Relaxed surfaces of GeBe3Te5 (P1)

Miller indices refer to the conventional cell with roughly a = 7.0 Å, b = 7.0 Å, c = 5.7 Å, alpha = 65.9°, beta = 65.8°, gamma = 80.5°. A slab's termination, or an adsorbate's site, needn't be the most stable one. Unless it was free, the lattice is the bulk crystal's, which may come from another functional.

A (111) slab (9 Be, 3 Ge and 15 Te atoms), relaxed in r2SCAN+rVV10 with the first 9 atoms held:
27
Lattice="6.9641 0 0 1.1313 6.9012 0 0 0 27.9311" pbc="T T F"
Te 6.9 4.647 11.947
Be 5.647 2.57 12.385
Te 3.373 2.962 13.043
Be 2.262 0.838 13.207
Te 6.957 1.325 14.03
Ge 6.9 5.927 14.2
Te 4.4 6.313 15.001
Be 3.353 4.067 15.184
Te 1.07 4.405 15.984
Te 2.097 6.719 7.047
Be 1.02 4.842 7.968
Te 5.648 4.974 8.103
Be 4.646 3.02 8.881
Te 2.311 3.21 9.06
Ge 1.158 0.888 9.334
Te 5.631 1.331 10.219
Be 5.641 6.004 10.357
Te 3.387 6.33 11.182
Te 4.576 2.689 16.728
Be 3.38 0.622 17.233
Te 1.076 0.924 17.798
Be 1.036 5.742 18.12
Te 5.736 6.271 18.919
Ge 4.508 3.958 19.002
Be 0.748 2.468 19.502
Te 2.086 4.392 19.914
Te 5.717 2.569 20.766

A (010) slab (6 Be, 2 Ge and 10 Te atoms), relaxed in r2SCAN+rVV10 with the first 7 atoms held:
18
Lattice="5.7016 0 0 -2.8381 6.3596 0 0 0 25.8865" pbc="T T F"
Be -0.043 2.465 10.469
Te 1.408 0.628 11.231
Be 2.984 4.978 11.759
Te -1.37 3.089 12.371
Te 1.384 5.636 13.515
Be 0.064 3.708 14.206
Te 1.553 1.872 14.822
Te -1.263 5.529 7.016
Te 4.429 1.891 8.349
Be 3.274 3.949 8.295
Ge -0.061 6.357 9.116
Te 1.517 4.313 9.857
Ge 2.852 6.301 15.585
Te -1.323 4.214 16.199
Be 2.728 2.403 16.918
Te 4.258 0.598 17.669
Be 0.491 4.753 17.712
Te 1.538 3.068 18.828

A (201) slab (12 Be, 4 Ge and 20 Te atoms), relaxed in r2SCAN+rVV10 with the first 18 atoms held:
36
Lattice="6.9919 0 0 3.5107 10.0521 0 0 0 25.0192" pbc="T T F"
Te 1.02 2.057 10.441
Te 4.724 4.21 10.424
Te 8.284 9.995 10.443
Te 8.181 6.114 10.458
Te 4.624 8.167 10.581
Be 6.987 8.053 11.223
Ge 3.474 2.028 11.273
Be 7.064 4.164 11.301
Be 3.446 6.152 11.301
Te 7.096 3.975 13.737
Te 3.343 6.089 13.735
Te 7.047 8.242 13.718
Te 6.994 0.094 13.752
Te 3.437 2.147 13.875
Be 5.8 2.033 14.517
Be 2.258 0.132 14.595
Ge 5.797 6.061 14.567
Be 9.387 8.196 14.595
Te 2.564 3.734 6.869
Te 2.364 0.202 7.002
Te 5.831 5.976 6.957
Te 5.863 2.03 7.098
Te 9.163 8.086 7.099
Be 4.646 0.095 7.993
Be 1.19 2.153 8.026
Be 4.685 4.048 7.958
Ge 4.616 8.048 7.954
Te 2.248 0.068 17.049
Te 5.885 2.107 17.02
Te 9.402 8.03 17.053
Te 5.824 6.153 17.218
Be 1.293 2.172 17.352
Be 4.67 4.083 17.43
Be 8.214 6.026 17.353
Te 2.398 4.106 18.07
Ge 4.611 0.003 18.343

A (201) slab (12 Be, 4 Ge and 20 Te atoms), relaxed in r2SCAN+rVV10 with the first 18 atoms held:
36
Lattice="6.9919 0 0 3.5107 10.0521 0 0 0 25.0192" pbc="T T F"
Te 1.02 2.057 10.441
Te 4.724 4.21 10.424
Te 8.284 9.995 10.443
Te 8.181 6.114 10.458
Te 4.624 8.167 10.581
Be 6.987 8.053 11.223
Ge 3.474 2.028 11.273
Be 7.064 4.164 11.301
Be 3.446 6.152 11.301
Te 7.096 3.975 13.737
Te 3.343 6.089 13.735
Te 7.047 8.242 13.718
Te 6.994 0.094 13.752
Te 3.437 2.147 13.875
Be 5.8 2.033 14.517
Be 2.258 0.132 14.595
Ge 5.797 6.061 14.567
Be 9.387 8.196 14.595
Te 2.358 0.183 7.008
Te 2.449 3.901 6.96
Te 5.844 5.973 6.981
Te 5.83 2.053 7.112
Te 9.171 8.087 7.113
Be 4.634 0.096 7.995
Be 1.171 2.149 8.001
Be 4.635 4.057 7.954
Ge 4.634 8.054 7.954
Te 2.251 0.068 17.049
Te 5.887 2.107 17.02
Te 9.402 8.029 17.051
Te 5.824 6.154 17.219
Be 1.294 2.171 17.352
Be 4.669 4.082 17.426
Be 8.213 6.025 17.352
Te 2.398 4.106 18.07
Ge 4.613 0.005 18.342

A (011) slab (18 Be, 6 Ge and 30 Te atoms), relaxed in r2SCAN+rVV10 with the first 20 atoms held:
54
Lattice="6.9745 0 0 -2.4045 13.7784 0 0 0 28.7152" pbc="T T F"
Te 5.811 0.941 11.948
Te 4.608 7.83 11.948
Be 5.835 3.255 12.593
Be 4.633 10.144 12.593
Te 3.523 4.115 13.014
Te 2.32 11.004 13.014
Be 3.456 6.525 13.614
Be 2.254 13.415 13.614
Te 2.358 0.431 13.736
Te 1.155 7.32 13.736
Be 2.3 2.708 14.679
Be 1.098 9.597 14.679
Te -0.06 3.328 14.804
Te -1.262 10.217 14.804
Ge -0.039 5.831 15.487
Ge -1.241 12.72 15.487
Te 4.518 6.747 15.802
Te 3.316 13.636 15.802
Te 3.47 2.893 16.767
Te 2.268 9.782 16.767
Te -1.288 12.698 7.094
Te 5.743 2.13 7.898
Te 4.524 8.862 7.952
Be 0.779 0.922 8.212
Be 4.61 11.228 8.603
Te 2.375 12.264 8.784
Te 3.47 5.297 8.913
Be 5.552 4.045 9.201
Be 4.768 0.787 9.742
Be 3.484 7.649 9.761
Be -1.22 9.074 9.917
Te 2.347 1.291 9.96
Te 1.093 8.349 10.057
Ge 1.243 10.831 10.615
Ge 2.28 3.775 10.677
Te -1.31 11.497 10.87
Te -0.095 4.834 10.984
Be 3.46 5.193 17.427
Be 2.291 12.093 17.431
Te -0.025 12.99 17.768
Te 1.149 6.104 17.853
Be 2.258 1.619 18.382
Be 1.122 8.547 18.471
Te -0.056 2.248 18.712
Te -1.114 9.404 18.885
Be -0.328 4.552 18.98
Be -1.336 11.847 19.498
Te 4.516 5.289 19.675
Te 3.257 12.164 19.655
Ge 4.508 7.852 20.533
Te 3.225 1.565 20.632
Te 2.004 8.446 20.708
Ge 6.042 0.758 20.823
Te -0.576 13.139 21.484

A (100) slab (12 Be, 4 Ge and 20 Te atoms), relaxed in r2SCAN+rVV10 with the first 14 atoms held:
36
Lattice="6.9919 0 0 -2.3454 10.4135 0 0 0 27.5483" pbc="T T F"
Ge 1.173 2.602 11.55
Ge 3.496 7.809 11.55
Te -0.127 4.743 12.226
Te 2.197 9.949 12.226
Te 1.21 0.864 13.489
Te 3.533 6.071 13.489
Be 5.839 0.546 14.059
Be 1.17 5.752 14.059
Te 4.645 2.532 14.693
Te -0.024 7.738 14.693
Be 2.388 1.969 15.322
Be 4.711 7.175 15.322
Te 1.11 4.028 15.871
Te 3.434 9.234 15.871
Te 4.835 8.285 7.358
Te 5.601 5.628 8.239
Be 2.645 8.482 8.224
Te 1.244 10.342 8.241
Be -1.018 9.742 9.083
Te 0.042 1.492 9.4
Be 3.705 4.858 9.407
Te 2.086 6.584 9.531
Be 4.772 0.885 10.18
Be -0.208 6.248 10.337
Te 3.698 3.045 10.872
Te -1.003 8.39 11.1
Be 5.846 3.426 16.622
Be 1.109 8.642 16.641
Te 2.523 0.469 17.24
Te 4.649 5.609 17.215
Ge 0.053 0.054 17.941
Ge 2.24 4.67 18.219
Te 1.328 7.202 18.642
Te 5.924 2.22 18.667
Be 3.685 7.363 18.728
Te 4.878 8.913 19.954
